Relaxed point defects in SrIn2Se2S2 (Fddd)

Each is one defect in a periodic cell, named by the atoms that it adds and removes. Nearby atoms may have rearranged, and its site needn't be the most stable one. Unless it was free, the lattice is the bulk crystal's, which may come from another functional.

Sr in place of one S atom (In16S15Se16Sr9, charge +1, atomic moments summing to 0.6 μB), loosely relaxed in r2SCAN+rVV10:
56
Lattice="10.6747 0 -6.6197 10.6747 0 6.6197 0 -10.7793 -6.6197" pbc="T T T"
S 10.632 -8.781 -10.188
In 10.675 -6.222 -8.772
In 5.465 -9.716 -8.678
In 16.009 -10.663 -8.212
In 10.619 -9.134 -7.649
Se 19.413 -10.692 -6.768
Se 1.928 -10.714 -6.709
S 10.694 -3.581 -6.682
Se 8.669 -10.709 -6.608
Se 12.63 -10.657 -6.64
S 16.082 -8.877 -6.565
Se 7.405 -5.618 -6.612
Se 13.923 -5.627 -6.584
S 5.307 -9.044 -6.356
Sr 10.732 -6.31 -5.666
In 15.945 -4.328 -5.392
Sr 2.631 -8.072 -5.02
Sr 18.664 -8.058 -5.031
In 10.648 -0.071 -4.994
In 5.394 -5.226 -4.919
Sr 7.757 -8.361 -4.757
Sr 13.723 -8.381 -4.797
In 10.658 -3.57 -4.246
S 10.726 -8.58 -3.558
S 5.245 -7.358 -3.569
Se 1.998 -5.254 -3.595
Se 19.345 -5.249 -3.571
Se 8.748 -5.258 -3.39
Se 12.603 -5.207 -3.356
Se 7.339 -0.1 -3.42
S 16.152 -7.542 -3.348
Se 14.026 -0.04 -3.297
S 5.345 -3.493 -3.217
S 16.027 -3.607 -3.071
S 10.639 -1.549 -3.016
In 10.685 -6.447 -2.105
In 10.695 -10.462 -1.873
In 16.119 -5.719 -1.745
Sr 2.581 -2.819 -1.607
Sr 18.82 -2.798 -1.606
Sr 7.896 -2.642 -1.583
Sr 13.361 -2.65 -1.574
In 5.236 -6.732 -1.234
S 10.636 -3.269 -0.257
S 16.041 -2.001 -0.237
Se 7.19 -5.459 -0.117
Se 14.167 -5.453 -0.071
S 5.208 -2.178 -0.079
S 10.656 -7.221 0.168
In 10.67 -1.142 1.118
In 10.668 -5.025 1.408
In 5.235 -0.409 1.585
In 16.015 -1.356 2.106
Se 7.238 -0.231 3.291
Se 14.114 -0.151 3.435
S 10.713 -1.824 3.471

Sr in place of one S atom (In16S15Se16Sr9, charge -1, atomic moments summing to 0.6 μB), relaxed in r2SCAN+rVV10:
56
Lattice="10.6747 0 -6.6197 10.6747 0 6.6197 0 -10.7793 -6.6197" pbc="T T T"
S 10.591 -8.944 -10.161
In 5.419 -9.693 -8.702
In 15.936 -10.653 -8.195
In 10.828 -5.884 -8.131
In 10.533 -8.967 -7.597
S 10.831 -3.357 -7.201
Se 19.326 -10.768 -6.783
Se 12.588 -10.622 -6.762
Se 8.59 -10.75 -6.68
Se 14.001 -5.538 -6.689
Se 7.35 -5.534 -6.563
S 16.014 -8.876 -6.529
S 5.277 -9.001 -6.377
In 15.889 -4.264 -5.373
In 12.832 -2.644 -5.144
Sr 2.537 -8.161 -4.964
Sr 18.681 -8.105 -4.954
Sr 13.462 -8.171 -4.857
In 5.33 -5.3 -4.868
Sr 10.137 -4.738 -4.924
In 10.437 -0.222 -4.887
Sr 7.872 -8.301 -4.789
S 10.699 -8.811 -3.532
S 5.198 -7.431 -3.541
Se 1.978 -5.436 -3.477
S 10.568 -2.214 -3.474
S 16.093 -7.527 -3.367
Se 7.33 -0.132 -3.385
Se 14.02 -0.117 -3.358
Se 12.588 -5.538 -3.281
Se 19.434 -5.459 -3.279
S 5.418 -3.467 -3.273
S 15.951 -3.586 -3.034
Se 8.366 -5.842 -2.925
In 10.639 -6.7 -2.089
Sr 2.713 -2.818 -1.951
In 10.636 -10.624 -1.866
Sr 18.774 -2.787 -1.778
In 16.057 -5.72 -1.739
Sr 8.015 -2.815 -1.652
Sr 13.183 -2.803 -1.64
In 5.362 -6.72 -1.209
S 15.945 -2.017 -0.276
S 10.613 -3.373 -0.142
S 5.306 -2.143 -0.142
Se 14.125 -5.502 -0.024
Se 1.831 -0.031 -0.027
Se 7.199 -5.449 0.126
S 10.637 -7.304 0.256
In 10.641 -1.085 1.005
In 5.305 -0.376 1.53
In 10.62 -5.131 1.571
In 16.024 -1.306 2.038
S 10.702 -1.868 3.302
Se 7.204 -0.159 3.312
Se 14.1 -0.071 3.314

Sr in place of one S atom (In16S15Se16Sr9, charge -3, atomic moments summing to 0.6 μB), relaxed in r2SCAN+rVV10:
56
Lattice="10.6747 0 -6.6197 10.6747 0 6.6197 0 -10.7793 -6.6197" pbc="T T T"
S 10.73 -8.924 -10.137
In 5.541 -10.002 -8.422
In 10.423 -5.874 -8.235
In 16.027 -10.627 -8.145
In 10.848 -8.838 -7.532
S 10.499 -3.407 -7.187
Se 13.321 -6.555 -6.98
Se 2.038 -10.706 -6.736
Se 12.764 -10.72 -6.677
Se 8.755 -10.605 -6.678
Se 7.335 -5.553 -6.651
S 16.211 -8.926 -6.435
S 5.365 -8.851 -6.26
In 15.1 -3.954 -5.501
Sr 11.635 -4.769 -5.068
In 8.645 -2.905 -5.117
Sr 18.713 -8.083 -4.926
Sr 2.635 -8.018 -4.884
In 10.899 -0.214 -4.859
Sr 8.013 -8.14 -4.847
In 5.492 -5.259 -4.78
Sr 13.73 -8.4 -4.639
Se 19.273 -5.318 -3.559
S 10.922 -2.269 -3.555
S 10.761 -8.786 -3.528
S 5.367 -7.375 -3.433
Se 8.945 -5.447 -3.423
Se 1.821 -5.332 -3.395
Se 7.451 -0.166 -3.363
Se 14.119 -0.06 -3.303
S 16.28 -7.737 -3.133
S 5.393 -3.473 -3.127
S 15.975 -3.611 -3.042
Se 13.097 -5.858 -2.848
In 10.786 -6.671 -2.118
Sr 18.651 -2.759 -1.95
In 10.724 -10.578 -1.829
In 15.951 -5.748 -1.737
Sr 2.639 -2.776 -1.711
Sr 13.349 -2.778 -1.661
Sr 8.008 -2.815 -1.59
In 5.11 -6.752 -1.062
S 5.471 -1.701 -0.311
S 10.654 -3.296 -0.209
S 16.059 -2.001 -0.248
Se 19.549 -0.006 -0.014
Se 6.753 -5.251 0.147
S 10.623 -7.241 0.231
Se 14.198 -5.364 0.201
In 10.725 -1.05 1.023
In 10.643 -5.041 1.499
In 5.397 -0.235 1.607
In 16.144 -1.365 2.096
S 10.722 -1.831 3.335
Se 14.203 -0.223 3.407
Se 7.319 -0.018 3.365

Sr in place of one Se atom (In16S16Se15Sr9, charge +2), relaxed in r2SCAN+rVV10:
56
Lattice="10.6747 0 -6.6197 10.6747 0 6.6197 0 -10.7793 -6.6197" pbc="T T T"
S 10.629 -8.905 -10.253
Se 7.29 -10.774 -9.986
Se 14.07 -10.774 -9.94
In 5.332 -9.65 -8.681
In 16.046 -10.541 -8.254
In 10.68 -5.609 -8.165
In 10.531 -9.565 -7.924
Se 19.449 -10.708 -6.672
S 10.733 -3.557 -6.721
Se 1.978 -10.763 -6.616
Se 8.626 -10.759 -6.621
S 16.042 -8.768 -6.586
S 10.72 -7.449 -6.572
S 5.378 -8.846 -6.388
Se 14.02 -5.407 -6.424
Se 7.426 -5.299 -6.424
In 16.121 -4.038 -5.501
Sr 13.348 -8.487 -5.335
Sr 2.618 -8.066 -5.016
Sr 18.658 -8.097 -5.027
Sr 8.119 -8.095 -4.887
In 5.29 -5.14 -4.905
In 10.692 -0.303 -4.926
In 10.664 -4.291 -4.339
S 5.239 -7.252 -3.556
S 10.913 -8.54 -3.377
S 16.003 -7.457 -3.4
Sr 13.77 -5.664 -3.323
Se 1.901 -5.356 -3.332
Se 8.453 -5.346 -3.333
Se 19.348 -5.362 -3.233
S 5.232 -3.368 -3.246
S 10.689 -2.037 -3.2
S 15.827 -3.618 -3.096
In 10.596 -6.306 -2.163
In 10.75 -10.367 -1.74
In 16.55 -5.715 -1.729
Sr 7.978 -2.659 -1.73
Sr 2.653 -2.671 -1.639
Sr 18.782 -2.605 -1.56
Sr 13.262 -2.523 -1.484
In 5.308 -6.596 -1.208
Se 14.189 -5.46 -0.266
S 16.009 -1.878 -0.269
S 5.34 -1.937 -0.153
S 10.601 -3.366 -0.077
Se 12.476 -0.078 -0.097
Se 7.295 -5.371 -0.036
S 10.636 -7.173 0.151
In 10.528 -1.232 1.239
In 10.615 -5.134 1.595
In 5.331 -0.192 1.566
In 15.999 -1.226 2.074
Se 7.307 -0.033 3.276
Se 14.039 -0.004 3.295
S 10.696 -1.782 3.6

Sr in place of one Se atom (In16S16Se15Sr9, charge +4), relaxed in r2SCAN+rVV10:
56
Lattice="10.6747 0 -6.6197 10.6747 0 6.6197 0 -10.7793 -6.6197" pbc="T T T"
S 10.696 -8.864 -10.179
Se 14.096 -10.76 -9.941
In 5.397 -9.581 -8.656
In 16.011 -10.585 -8.188
In 10.652 -9.642 -7.889
In 10.01 -5.731 -7.752
S 10.719 -3.564 -6.846
Se 8.605 -10.764 -6.681
Se 7.33 -5.466 -6.682
Se 1.957 -10.758 -6.557
Se 14.11 -5.457 -6.63
S 16.017 -8.857 -6.472
S 10.768 -7.568 -6.46
S 5.379 -8.915 -6.334
In 16.053 -4.235 -5.357
Sr 2.708 -8.163 -5.041
Sr 18.618 -8.206 -4.958
Sr 8.078 -8.176 -4.899
Sr 13.403 -8.181 -4.928
In 10.653 -0.236 -4.866
In 5.499 -5.229 -4.808
In 10.653 -4.199 -4.48
S 5.34 -7.335 -3.519
S 10.733 -8.94 -3.444
S 15.985 -7.458 -3.359
Se 12.636 -5.473 -3.34
Se 8.7 -5.45 -3.306
Se 19.394 -5.439 -3.303
S 5.144 -3.355 -3.285
S 10.616 -2.033 -3.229
Se 7.423 -0.003 -3.215
S 16.01 -3.562 -3.028
In 10.693 -6.762 -2.201
Sr 13.27 -2.688 -2.047
In 10.715 -10.628 -1.692
In 15.962 -5.684 -1.714
Sr 8.044 -2.721 -1.659
Sr 18.669 -2.673 -1.649
In 5.339 -6.751 -1.172
Sr 2.861 -2.592 -1.171
S 15.904 -1.927 -0.183
Se 7.351 -5.416 0.015
S 10.821 -3.237 0.026
S 5.512 -2.07 0.005
Se 12.576 -0.108 0.011
Se 19.416 -0.067 -0.004
S 10.688 -7.34 0.186
Se 14.103 -5.376 0.151
In 9.924 -5.198 1.074
In 10.443 -0.986 1.351
Sr 13.346 -2.709 1.622
In 5.407 -0.261 1.626
In 16.25 -1.11 2.09
Se 14.151 -0.093 3.355
Se 7.328 -0.041 3.373
S 10.871 -1.998 3.538

Sr in place of one Se atom (In16S16Se15Sr9, charge -2), relaxed in r2SCAN+rVV10:
56
Lattice="10.6747 0 -6.6197 10.6747 0 6.6197 0 -10.7793 -6.6197" pbc="T T T"
S 10.567 -8.821 -10.227
Se 7.286 -10.741 -10.039
In 5.335 -9.825 -8.504
In 15.979 -10.564 -8.192
In 10.71 -5.64 -8.144
In 10.46 -9.729 -7.981
S 10.632 -3.503 -6.855
Se 19.342 -10.759 -6.671
Se 13.676 -5.794 -6.722
S 10.509 -7.567 -6.639
S 15.93 -8.821 -6.493
S 5.358 -8.681 -6.301
Se 7.448 -5.284 -6.265
In 15.826 -3.661 -5.66
Sr 13.084 -8.489 -5.213
Sr 2.571 -8.02 -5.007
Sr 18.573 -8.015 -5.041
In 10.579 -0.192 -4.908
Sr 8.105 -7.988 -4.76
In 5.249 -5.132 -4.82
In 11.252 -4.006 -4.366
Sr 14.106 -5.453 -3.72
S 10.64 -8.888 -3.489
S 5.276 -7.247 -3.468
Se 1.852 -5.338 -3.414
Se 9.088 -5.343 -3.329
Se 14.047 -0.002 -3.335
S 16.031 -7.537 -3.21
Se 19.347 -5.421 -3.229
S 5.256 -3.339 -3.173
S 10.567 -1.751 -3.07
S 16.057 -3.629 -2.81
In 11.3 -6.566 -2.223
In 10.634 -10.548 -1.757
Sr 8.037 -2.781 -1.829
Sr 2.608 -2.726 -1.58
Sr 18.683 -2.716 -1.569
Sr 13.225 -2.631 -1.601
In 16.47 -5.763 -1.519
In 5.227 -6.605 -1.103
S 5.346 -1.409 -0.511
S 15.918 -1.882 -0.185
Se 14.134 -5.44 -0.11
S 10.594 -3.388 -0.09
Se 12.49 -0.121 -0.131
Se 7.18 -5.307 -0.036
Se 8.588 -0.06 0.048
Se 1.881 0 0.013
S 10.581 -7.301 0.177
In 10.55 -1.251 1.24
In 10.538 -5.226 1.523
In 5.323 -0.084 1.546
In 15.939 -1.167 2.127
Se 7.239 -0.037 3.321
Se 13.963 0 3.328
S 10.649 -1.935 3.561

Sr in place of one Se atom (In16S16Se15Sr9, charge +3, atomic moments summing to 0.6 μB), relaxed in r2SCAN+rVV10:
56
Lattice="10.6747 0 -6.6197 10.6747 0 6.6197 0 -10.7793 -6.6197" pbc="T T T"
S 10.701 -8.867 -10.176
Se 14.095 -10.757 -9.935
In 5.404 -9.583 -8.66
In 16.006 -10.586 -8.174
In 10.665 -9.614 -7.872
In 9.968 -5.754 -7.707
S 10.723 -3.552 -6.834
Se 8.611 -10.755 -6.692
Se 7.335 -5.456 -6.651
Se 14.065 -5.449 -6.589
Se 1.969 -10.772 -6.542
S 16.027 -8.879 -6.442
S 10.79 -7.583 -6.399
S 5.374 -8.924 -6.334
In 16.06 -4.263 -5.365
Sr 2.693 -8.151 -5.063
Sr 18.637 -8.171 -4.953
Sr 8.062 -8.17 -4.895
Sr 13.415 -8.179 -4.92
In 10.651 -0.238 -4.865
In 5.477 -5.232 -4.793
In 10.665 -4.2 -4.481
S 10.731 -8.967 -3.46
S 5.285 -7.364 -3.537
S 15.995 -7.451 -3.35
Se 8.709 -5.456 -3.306
Se 12.638 -5.476 -3.33
Se 19.443 -5.426 -3.304
S 5.11 -3.333 -3.278
S 10.61 -2.029 -3.226
Se 7.425 -0.006 -3.222
S 16.014 -3.561 -3.039
In 10.7 -6.785 -2.209
Sr 13.269 -2.692 -2.054
In 10.725 -10.627 -1.681
In 15.992 -5.672 -1.702
Sr 8.045 -2.728 -1.651
Sr 18.689 -2.702 -1.664
In 5.297 -6.755 -1.179
Sr 2.851 -2.609 -1.172
S 15.902 -1.945 -0.193
Se 7.328 -5.45 -0.027
S 10.877 -3.183 -0.029
S 5.511 -2.079 0.011
Se 12.602 -0.081 0.006
Se 19.413 -0.073 -0.001
Se 14.08 -5.365 0.117
S 10.687 -7.354 0.164
In 9.908 -5.155 1.019
In 10.463 -0.978 1.339
Sr 13.345 -2.71 1.616
In 5.403 -0.268 1.632
In 16.238 -1.093 2.075
Se 14.144 -0.077 3.358
Se 7.325 -0.042 3.379
S 10.881 -1.993 3.54

Sr in place of one Se atom (In16S16Se15Sr9, charge +1, atomic moments summing to 0.6 μB), relaxed in r2SCAN+rVV10:
56
Lattice="10.6747 0 -6.6197 10.6747 0 6.6197 0 -10.7793 -6.6197" pbc="T T T"
S 10.614 -8.892 -10.23
Se 14.063 -10.774 -9.95
In 5.328 -9.656 -8.685
In 16.03 -10.551 -8.25
In 10.661 -5.584 -8.16
In 10.526 -9.593 -7.926
S 10.676 -3.482 -6.831
Se 19.436 -10.691 -6.691
Se 1.964 -10.757 -6.611
Se 8.615 -10.756 -6.616
S 16.016 -8.779 -6.58
S 10.719 -7.457 -6.596
S 5.38 -8.849 -6.392
Se 14.014 -5.42 -6.443
Se 7.446 -5.296 -6.41
In 16.113 -4.059 -5.502
Sr 13.31 -8.494 -5.329
Sr 2.599 -8.056 -5.009
Sr 18.641 -8.095 -5.014
In 5.316 -5.15 -4.892
In 10.664 -0.273 -4.926
Sr 8.182 -8.056 -4.835
In 10.92 -4.25 -4.414
S 5.265 -7.269 -3.559
S 10.928 -8.525 -3.366
S 16.006 -7.466 -3.386
Se 8.637 -5.316 -3.38
Se 7.28 -0.009 -3.375
Sr 13.742 -5.695 -3.313
Se 1.895 -5.355 -3.326
Se 19.319 -5.361 -3.23
S 5.237 -3.379 -3.232
S 10.629 -1.974 -3.197
S 15.811 -3.633 -3.099
In 10.752 -6.232 -2.038
In 10.75 -10.353 -1.758
Sr 8.002 -2.7 -1.778
In 16.532 -5.715 -1.7
Sr 2.625 -2.679 -1.632
Sr 13.185 -2.559 -1.563
Sr 18.77 -2.602 -1.571
In 5.294 -6.603 -1.214
S 15.971 -1.893 -0.278
Se 14.188 -5.453 -0.221
Se 7.29 -5.379 -0.058
S 10.579 -3.376 -0.058
S 5.341 -1.949 -0.149
Se 12.484 -0.102 -0.108
S 10.573 -7.237 0.262
In 10.52 -1.227 1.231
In 10.597 -5.159 1.609
In 5.332 -0.193 1.559
In 15.989 -1.247 2.069
Se 7.297 -0.026 3.281
Se 14.035 -0.018 3.293
S 10.685 -1.765 3.581

Sr in place of one In atom (In15S16Se16Sr9, charge -1), relaxed in r2SCAN+rVV10:
56
Lattice="10.6747 0 -6.6197 10.6747 0 6.6197 0 -10.7793 -6.6197" pbc="T T T"
S 10.646 -8.884 -10.193
Se 14.06 -10.777 -9.946
In 5.383 -9.562 -8.706
In 10.686 -5.523 -8.283
In 15.991 -10.515 -8.199
In 10.669 -9.465 -7.846
S 10.706 -3.31 -7.201
Se 8.695 -10.689 -6.67
Se 12.652 -10.687 -6.695
Se 7.323 -5.382 -6.607
Se 14.003 -5.351 -6.595
S 15.983 -8.738 -6.529
S 10.711 -7.275 -6.534
S 5.356 -8.882 -6.368
In 15.958 -4.141 -5.355
Sr 2.645 -8.079 -4.983
Sr 18.645 -8.091 -4.988
Sr 8.05 -8.083 -4.883
Sr 13.374 -8.063 -4.89
In 10.671 -0.307 -4.859
In 5.412 -5.15 -4.835
Sr 10.657 -4.549 -4.757
S 5.287 -7.286 -3.517
S 10.709 -8.815 -3.428
S 16.084 -7.408 -3.364
Se 1.966 -5.383 -3.377
Se 7.266 -10.774 -3.303
Se 14.082 -10.762 -3.295
Se 19.382 -5.396 -3.346
Se 7.317 -0.009 -3.338
S 5.408 -3.351 -3.2
S 10.641 -2.073 -3.23
Se 8.544 -5.64 -3.028
Se 12.801 -5.604 -3.033
S 15.945 -3.494 -3.017
In 10.684 -6.68 -2.059
In 10.68 -10.579 -1.748
In 15.968 -5.637 -1.686
Sr 2.722 -2.675 -1.715
Sr 8.067 -2.737 -1.688
Sr 13.212 -2.717 -1.696
Sr 18.693 -2.68 -1.723
In 5.327 -6.57 -1.19
S 15.962 -1.866 -0.25
S 10.643 -3.334 -0.105
S 5.384 -2.014 -0.08
Se 1.938 -0.003 0.005
Se 19.412 -0.006 -0.014
Se 7.233 -5.357 0.099
Se 14.12 -5.339 0.115
S 10.651 -7.286 0.295
In 10.678 -1.112 1.117
In 10.664 -5.112 1.554
In 5.325 -0.239 1.574
In 16.027 -1.213 2.086
S 10.707 -1.835 3.401

In in place of one S atom (In17S15Se16Sr8, charge +1), relaxed in r2SCAN+rVV10:
56
Lattice="10.6747 0 -6.6197 10.6747 0 6.6197 0 -10.7793 -6.6197" pbc="T T T"
S 10.683 -8.914 -10.145
Se 7.354 -10.768 -9.95
In 5.429 -9.55 -8.688
In 16.018 -10.551 -8.186
In 10.716 -10.432 -8.249
In 8.709 -7.493 -8.186
In 11.19 -5.886 -7.747
S 10.784 -3.416 -6.772
Se 1.994 -10.655 -6.689
Se 19.42 -10.685 -6.728
Se 12.658 -10.749 -6.577
Se 14.034 -5.418 -6.552
S 15.981 -8.775 -6.518
Se 7.282 -5.313 -6.529
S 5.386 -8.909 -6.343
In 16.067 -4.186 -5.351
In 10.692 -0.21 -5.057
Sr 18.616 -8.049 -5.049
Sr 2.686 -8.051 -4.93
Sr 7.977 -8.108 -4.819
Sr 13.468 -8.081 -4.843
In 5.255 -5.123 -4.821
In 10.705 -4.145 -4.484
S 10.725 -8.621 -3.471
S 5.351 -7.28 -3.534
Se 14.119 -10.753 -3.278
S 16.053 -7.38 -3.344
Se 2.05 -5.298 -3.314
Se 8.746 -5.328 -3.277
Se 12.666 -5.33 -3.262
Se 19.396 -5.328 -3.332
Se 14.066 -0.001 -3.292
S 5.385 -3.346 -3.179
S 10.671 -1.839 -3.181
S 16.014 -3.482 -3.029
In 10.706 -6.533 -2.025
In 10.72 -10.427 -1.815
In 16.033 -5.592 -1.681
Sr 2.76 -2.654 -1.614
Sr 7.977 -2.685 -1.588
Sr 13.36 -2.695 -1.574
Sr 18.781 -2.716 -1.622
In 5.285 -6.628 -1.199
S 16.053 -1.892 -0.225
Se 7.265 -5.403 -0.056
S 10.672 -3.375 -0.053
Se 14.068 -5.387 0.014
S 5.358 -2.043 -0.047
Se 8.79 -0.014 0.081
S 10.676 -7.238 0.297
In 10.731 -1.258 1.289
In 5.328 -0.263 1.602
In 10.736 -5.118 1.688
In 16.06 -1.219 2.11
Se 7.29 -0.025 3.319
S 10.764 -1.852 3.624

In in place of one S atom (In17S15Se16Sr8, charge +3), loosely relaxed in r2SCAN+rVV10:
56
Lattice="10.6747 0 -6.6197 10.6747 0 6.6197 0 -10.7793 -6.6197" pbc="T T T"
S 10.65 -8.903 -10.248
In 5.431 -9.615 -8.657
In 10.71 -10.597 -8.547
In 15.994 -10.521 -8.201
In 10.675 -5.765 -8.173
S 10.694 -3.579 -6.875
Se 1.961 -10.665 -6.802
Se 19.383 -10.644 -6.841
Se 8.859 -10.395 -6.629
Se 12.538 -10.42 -6.629
S 16.038 -8.771 -6.511
Se 7.323 -5.41 -6.513
Se 14.003 -5.41 -6.548
In 10.693 -8.254 -6.429
S 5.319 -8.929 -6.331
In 16.005 -4.17 -5.368
In 10.655 -0.163 -5.187
Sr 2.643 -8.065 -4.996
Sr 18.645 -8.073 -4.989
In 5.29 -5.109 -4.862
Sr 13.768 -7.971 -4.662
Sr 7.673 -8.027 -4.631
In 10.664 -4.252 -4.57
S 10.712 -8.547 -3.623
S 5.171 -7.217 -3.471
S 10.637 -1.89 -3.355
Se 14.103 -10.756 -3.299
S 16.22 -7.417 -3.257
Se 1.916 -5.406 -3.291
Se 19.412 -5.42 -3.257
Se 8.702 -5.313 -3.272
Se 12.642 -5.301 -3.277
Se 7.362 -0.038 -3.316
Se 14.008 -0.001 -3.274
S 5.32 -3.355 -3.197
S 16.015 -3.522 -3.027
In 10.682 -6.478 -2.053
In 10.688 -10.413 -1.917
Sr 2.732 -2.702 -1.653
In 16.082 -5.616 -1.64
Sr 7.883 -2.736 -1.644
Sr 13.393 -2.73 -1.64
Sr 18.669 -2.702 -1.64
In 5.291 -6.597 -1.133
S 15.978 -1.861 -0.232
S 10.635 -3.218 -0.085
S 5.324 -2.033 -0.072
Se 7.285 -5.378 0.027
Se 14.063 -5.379 0.01
S 10.648 -7.188 0.244
In 10.682 -1.116 1.243
In 10.655 -5.045 1.605
In 5.246 -0.285 1.6
In 16.045 -1.222 2.107
Se 7.24 -0.055 3.276
S 10.704 -1.826 3.533

In in place of one S atom (In17S15Se16Sr8, charge -1), loosely relaxed in r2SCAN+rVV10:
56
Lattice="10.6747 0 -6.6197 10.6747 0 6.6197 0 -10.7793 -6.6197" pbc="T T T"
S 10.574 -8.863 -10.175
In 5.233 -9.667 -8.634
In 16.015 -10.6 -8.17
In 10.717 -5.607 -8.25
In 10.675 -9.569 -7.831
S 10.753 -3.451 -6.923
Se 1.785 -10.387 -6.678
Se 7.27 -5.448 -6.668
Se 14.195 -5.412 -6.679
S 10.736 -7.382 -6.574
S 15.966 -8.804 -6.528
S 5.343 -8.939 -6.325
In 16.116 -4.239 -5.391
Sr 8.13 -8.083 -5.005
Sr 13.321 -8.097 -5.041
In 5.396 -5.161 -4.879
In 10.612 -0.2 -4.921
Sr 2.76 -8.034 -4.721
Sr 18.365 -8.16 -4.626
In 10.697 -4.082 -4.59
S 10.706 -8.889 -3.687
S 5.481 -7.313 -3.554
Se 12.778 -5.246 -3.581
Se 8.761 -5.335 -3.467
S 15.8 -7.484 -3.292
Se 19.445 -5.371 -3.296
Se 14.076 -0.05 -3.311
Se 2.076 -5.327 -3.223
S 5.404 -3.41 -3.19
S 10.689 -1.955 -3.239
Se 7.238 -0.082 -3.211
S 16.022 -3.539 -3.061
In 10.89 -6.593 -2.33
In 10.412 -10.411 -1.781
In 15.961 -5.647 -1.703
Sr 18.711 -2.79 -1.696
Sr 8.128 -2.771 -1.624
Sr 2.737 -2.674 -1.638
Sr 13.215 -2.743 -1.625
In 5.465 -6.659 -1.217
S 15.945 -1.955 -0.236
S 5.396 -2.067 -0.061
In 10.097 -7.666 0.03
Se 7.434 -5.509 0.04
S 10.684 -3.323 0.01
Se 8.705 -0.01 0.006
Se 12.659 -0.005 -0.046
Se 14.055 -5.428 0.07
Se 19.271 -0.264 0.059
In 10.694 -1.163 1.265
In 10.856 -5.375 1.481
In 5.367 -0.293 1.607
In 16.001 -1.284 2.103
Se 14.016 -0.064 3.287
Se 7.292 -0.032 3.349
S 10.702 -1.818 3.606

In in place of one S atom (In17S15Se16Sr8, charge -3), loosely relaxed in r2SCAN+rVV10:
56
Lattice="10.6747 0 -6.6197 10.6747 0 6.6197 0 -10.7793 -6.6197" pbc="T T T"
S 10.559 -8.873 -10.203
In 5.2 -9.972 -8.433
In 10.666 -5.621 -8.262
In 15.996 -10.636 -8.151
In 10.646 -9.574 -7.848
S 10.709 -3.452 -6.983
Se 12.624 -10.77 -6.659
Se 7.199 -5.459 -6.702
Se 8.679 -10.764 -6.607
S 10.7 -7.387 -6.584
Se 14.5 -5.298 -6.563
S 15.912 -8.872 -6.491
S 5.307 -8.809 -6.272
Sr 8.082 -8.057 -4.983
Sr 13.37 -8.018 -5.05
In 5.348 -5.185 -4.886
In 10.587 -0.245 -4.908
Sr 2.711 -8.082 -4.772
Sr 18.319 -8.193 -4.619
In 10.694 -4.026 -4.642
S 10.719 -8.846 -3.704
Se 8.724 -5.25 -3.585
Se 12.767 -5.196 -3.647
S 5.415 -7.309 -3.524
Se 2.005 -5.36 -3.251
Se 19.372 -5.379 -3.309
Se 14.038 -0.036 -3.263
S 15.781 -7.652 -3.166
S 5.382 -3.423 -3.201
S 10.644 -1.97 -3.189
Se 7.263 -0.117 -3.209
S 15.886 -3.52 -2.985
In 10.826 -6.491 -2.397
In 15.88 -5.663 -1.77
Sr 18.611 -2.775 -1.716
In 10.544 -10.238 -1.631
Sr 13.214 -2.758 -1.614
Sr 2.738 -2.71 -1.627
Sr 8.057 -2.813 -1.539
In 5.575 -6.7 -1.148
S 5.298 -1.591 -0.393
Se 7.916 -6.116 -0.259
S 15.922 -1.978 -0.204
In 10.294 -7.69 -0.031
Se 13.99 -5.451 0.08
S 10.652 -3.266 0.075
Se 19.253 -0.249 0.072
Se 1.913 -0.011 0.061
In 6.104 -3.953 1.17
In 10.664 -1.08 1.341
In 10.736 -5.358 1.47
In 5.289 -0.204 1.599
In 16.004 -1.259 2.113
Se 13.979 -0.071 3.225
Se 7.243 -0.037 3.329
S 10.645 -1.696 3.676

In in place of one S atom (In17S15Se16Sr8, charge +2, atomic moments summing to 0.6 μB), loosely relaxed in r2SCAN+rVV10:
56
Lattice="10.6747 0 -6.6197 10.6747 0 6.6197 0 -10.7793 -6.6197" pbc="T T T"
S 10.655 -8.89 -10.116
Se 7.36 -10.77 -9.943
In 5.425 -9.577 -8.674
In 16.006 -10.569 -8.186
In 10.744 -10.433 -8.236
In 9.021 -7.342 -8.108
In 11.262 -5.621 -7.89
Se 1.978 -10.661 -6.68
Se 19.41 -10.705 -6.722
S 10.771 -3.408 -6.745
Se 8.783 -10.745 -6.558
Se 12.658 -10.744 -6.552
Se 13.982 -5.451 -6.584
Se 7.305 -5.392 -6.58
S 15.97 -8.796 -6.517
S 5.395 -8.918 -6.337
In 16.011 -4.185 -5.354
Sr 18.588 -8.08 -5.085
Sr 2.693 -8.072 -4.953
In 10.676 -0.188 -5.041
Sr 7.961 -8.138 -4.753
Sr 13.501 -8.104 -4.797
In 5.307 -5.148 -4.83
In 10.708 -4.134 -4.432
S 10.727 -8.643 -3.477
S 5.334 -7.292 -3.529
Se 2.055 -5.253 -3.396
Se 14.123 -10.773 -3.276
S 16.086 -7.408 -3.338
Se 8.737 -5.334 -3.269
Se 19.413 -5.33 -3.32
Se 14.046 -0.006 -3.284
Se 12.668 -5.338 -3.242
S 5.407 -3.367 -3.192
S 10.666 -1.837 -3.185
S 15.993 -3.502 -3.029
In 10.7 -6.559 -2.039
In 10.707 -10.443 -1.811
In 16.01 -5.615 -1.694
Sr 7.964 -2.682 -1.584
Sr 13.355 -2.695 -1.556
Sr 18.735 -2.708 -1.624
Sr 2.794 -2.607 -1.63
In 5.27 -6.653 -1.194
S 16.049 -1.911 -0.221
S 10.64 -3.34 -0.066
Se 7.222 -5.404 -0.027
Se 14.081 -5.39 0.037
S 5.341 -2.049 -0.046
S 10.659 -7.254 0.288
In 10.706 -1.23 1.302
In 10.698 -5.121 1.611
In 5.304 -0.271 1.607
In 16.073 -1.229 2.11
Se 7.275 -0.061 3.319
S 10.745 -1.868 3.628
